Relaxed surfaces of Sr3Fe2O6 (I4/mmm)

Miller indices refer to the conventional cell with roughly a = 3.9 Å, c = 20.0 Å. A slab's termination, or an adsorbate's site, needn't be the most stable one. Unless it was free, the lattice is the bulk crystal's, which may come from another functional.

A (001) slab (8 Fe, 24 O and 12 Sr atoms), relaxed in r2SCAN:
44
Lattice="5.4887 0 0 0 5.489 0 0 0 33.2807" pbc="T T F"
O 0 0 7.713
O 2.744 2.744 7.713
Sr 2.744 0 8.057
Sr 0 2.744 8.057
Fe 0 0 9.577
Fe 2.744 2.744 9.577
O 1.372 1.372 9.935
O 4.117 1.372 9.935
O 1.372 4.117 9.935
O 4.117 4.117 9.935
Sr 2.744 0 11.636
Sr 0 2.744 11.636
O 1.372 1.372 13.325
O 4.117 1.372 13.325
O 1.372 4.117 13.325
O 4.117 4.117 13.325
Fe 0 0 13.682
Fe 2.744 2.744 13.682
Sr 2.744 0 15.244
Sr 0 2.744 15.244
O 0 0 15.569
O 2.744 2.744 15.569
O 2.744 0 17.712
O 0 2.744 17.712
Sr 0 0 18.037
Sr 2.744 2.744 18.037
Fe 2.744 0 19.599
Fe 0 2.744 19.599
O 1.372 1.372 19.956
O 4.117 1.372 19.956
O 1.372 4.117 19.956
O 4.117 4.117 19.956
Sr 0 0 21.645
Sr 2.744 2.744 21.645
O 1.372 1.372 23.346
O 4.117 1.372 23.346
O 1.372 4.117 23.346
O 4.117 4.117 23.346
Fe 2.744 0 23.703
Fe 0 2.744 23.703
Sr 0 0 25.224
Sr 2.744 2.744 25.224
O 2.744 0 25.568
O 0 2.744 25.568

A (101) slab (12 Fe, 36 O and 18 Sr atoms), relaxed in r2SCAN:
66
Lattice="7.7624 0 0 -1.9407 10.1979 0 0 0 26.1872" pbc="T T F"
O 0.001 2.105 7.604
O 3.882 2.105 7.604
Fe 1.941 2.486 7.895
Fe 5.822 2.486 7.895
O 1.942 4.224 8.511
O 5.823 4.224 8.511
Sr 1.941 6.616 8.797
Sr 5.822 6.616 8.797
O 0 8.357 8.882
O 3.881 8.357 8.882
Sr 1.941 10.182 9.159
Sr 5.822 10.182 9.159
O 1.941 1.561 9.573
O 5.822 1.561 9.573
Sr 0.001 3.571 10.015
Sr 3.882 3.571 10.015
O 0 5.983 10.532
O 3.881 5.983 10.532
Fe 0 7.866 10.791
Fe 3.881 7.866 10.791
O 1.94 8.213 10.858
O 5.822 8.213 10.858
O 0 1.247 11.452
O 3.882 1.247 11.452
Fe 1.941 1.597 11.569
Fe 5.822 1.597 11.569
O 1.941 3.451 11.965
O 5.822 3.451 11.965
Sr 1.941 5.918 12.441
Sr 5.822 5.918 12.441
O 0 7.829 12.788
O 3.881 7.829 12.788
Sr 1.941 9.459 13.094
Sr 5.822 9.459 13.094
O 1.941 0.892 13.399
O 5.822 0.892 13.399
Sr 0 2.803 13.746
Sr 3.881 2.803 13.746
O 0 5.27 14.222
O 3.881 5.27 14.222
Fe 0 7.124 14.618
Fe 3.881 7.124 14.618
O 1.94 7.474 14.735
O 5.822 7.474 14.735
O 0 0.508 15.329
O 3.882 0.508 15.329
Fe 1.941 0.855 15.397
Fe 5.822 0.855 15.397
O 1.941 2.738 15.655
O 5.822 2.738 15.655
Sr 1.94 5.15 16.172
Sr 5.821 5.15 16.172
O 0 7.16 16.614
O 3.881 7.16 16.614
Sr 1.94 8.737 17.028
Sr 5.822 8.737 17.028
O 1.941 0.364 17.305
O 5.822 0.364 17.305
Sr 0 2.105 17.39
Sr 3.882 2.105 17.39
O -0.001 4.496 17.676
O 3.88 4.496 17.676
Fe 0 6.234 18.292
Fe 3.881 6.234 18.292
O 1.94 6.616 18.584
O 5.821 6.616 18.584

A (100) slab (24 Fe, 72 O and 36 Sr atoms), relaxed in r2SCAN:
132
Lattice="7.7624 0 0 0 20.0232 0 0 0 25.103" pbc="T T F"
O 1.94 8.08 7.51
O 5.821 8.08 7.51
O 1.94 11.943 7.51
O 5.821 11.943 7.51
O 1.941 1.755 7.732
O 5.822 1.755 7.732
Fe -0.001 7.703 7.727
Fe 3.881 7.703 7.727
Fe -0.001 12.32 7.727
Fe 3.881 12.321 7.727
O 1.941 18.268 7.732
O 5.822 18.268 7.732
Sr 0 0 7.77
Sr 3.881 0 7.77
Sr 0.001 3.522 7.958
Sr 3.882 3.522 7.958
Sr 0.001 16.501 7.958
Sr 3.882 16.501 7.958
O 3.88 5.886 8.059
O 7.762 5.886 8.059
O 3.88 14.137 8.059
O 7.762 14.137 8.059
Sr 1.94 10.012 9.32
Sr 5.821 10.012 9.32
O 3.88 8.338 9.537
O 7.762 8.338 9.537
O 3.88 11.685 9.537
O 7.762 11.685 9.537
Sr 1.94 6.313 9.635
Sr 5.821 6.313 9.635
Sr 1.94 13.71 9.635
Sr 5.821 13.71 9.635
O 0.001 1.589 9.7
O 3.882 1.589 9.7
Fe 1.941 1.946 9.72
Fe 5.823 1.946 9.72
O 1.941 3.836 9.748
O 5.822 3.836 9.748
O 1.941 16.187 9.748
O 5.822 16.187 9.748
Fe 1.941 18.077 9.72
Fe 5.823 18.077 9.72
O 0.001 18.435 9.7
O 3.882 18.435 9.7
Fe -0.001 7.98 11.485
Fe 3.881 7.98 11.485
O 1.94 8.326 11.461
O 5.821 8.326 11.461
O 1.94 11.697 11.461
O 5.821 11.697 11.461
Fe -0.001 12.043 11.485
Fe 3.881 12.043 11.485
O 0 6.085 11.589
O 3.881 6.085 11.589
O 0 13.938 11.589
O 3.881 13.938 11.589
Sr 0 0 11.729
Sr 3.882 0 11.729
O 1.941 1.65 11.671
O 5.822 1.65 11.671
Sr 0 3.587 11.671
Sr 3.881 3.587 11.671
Sr 0 16.436 11.671
Sr 3.881 16.436 11.671
O 1.941 18.373 11.671
O 5.822 18.373 11.671
Sr 1.94 6.424 13.432
Sr 5.821 6.424 13.432
O 3.88 8.362 13.432
O 7.762 8.362 13.432
Sr 1.94 10.012 13.374
Sr 5.821 10.012 13.374
O 3.88 11.662 13.432
O 7.762 11.662 13.432
Sr 1.94 13.599 13.432
Sr 5.821 13.599 13.432
O 1.941 3.927 13.514
O 5.822 3.927 13.514
O 1.941 16.096 13.514
O 5.822 16.096 13.514
O 0 1.686 13.642
O 3.881 1.686 13.642
Fe 1.941 2.031 13.618
Fe 5.822 2.031 13.618
Fe 1.941 17.992 13.618
Fe 5.822 17.992 13.618
O 0 18.338 13.642
O 3.881 18.338 13.642
O 3.88 6.176 15.355
O 7.762 6.176 15.355
Fe 3.88 8.066 15.383
Fe 7.761 8.066 15.383
O 1.939 8.423 15.403
O 5.821 8.423 15.403
O 1.939 11.6 15.403
O 5.821 11.6 15.403
Fe 3.88 11.958 15.383
Fe 7.761 11.958 15.383
O -0.001 13.848 15.355
O 3.88 13.848 15.355
Sr 0 3.699 15.468
Sr 3.881 3.699 15.468
Sr 0 16.325 15.468
Sr 3.881 16.325 15.468
O 1.941 1.674 15.566
O 5.822 1.674 15.566
O 1.941 18.349 15.566
O 5.822 18.349 15.566
Sr 0 0 15.783
Sr 3.881 0 15.783
O 1.941 4.125 17.044
O 5.822 4.126 17.044
O 1.941 15.898 17.044
O 5.822 15.898 17.044
Sr 1.939 6.49 17.145
Sr 5.82 6.49 17.145
Sr 1.939 13.534 17.145
Sr 5.82 13.533 17.145
Sr 1.94 10.012 17.333
Sr 5.821 10.012 17.333
Fe 1.941 2.309 17.376
Fe 5.822 2.309 17.376
O 3.88 8.257 17.371
O 7.761 8.257 17.371
O 3.88 11.766 17.371
O 7.761 11.766 17.371
Fe 1.941 17.715 17.376
Fe 5.822 17.714 17.376
O 0.001 1.932 17.593
O 3.882 1.932 17.593
O 0 18.091 17.593
O 3.882 18.091 17.593
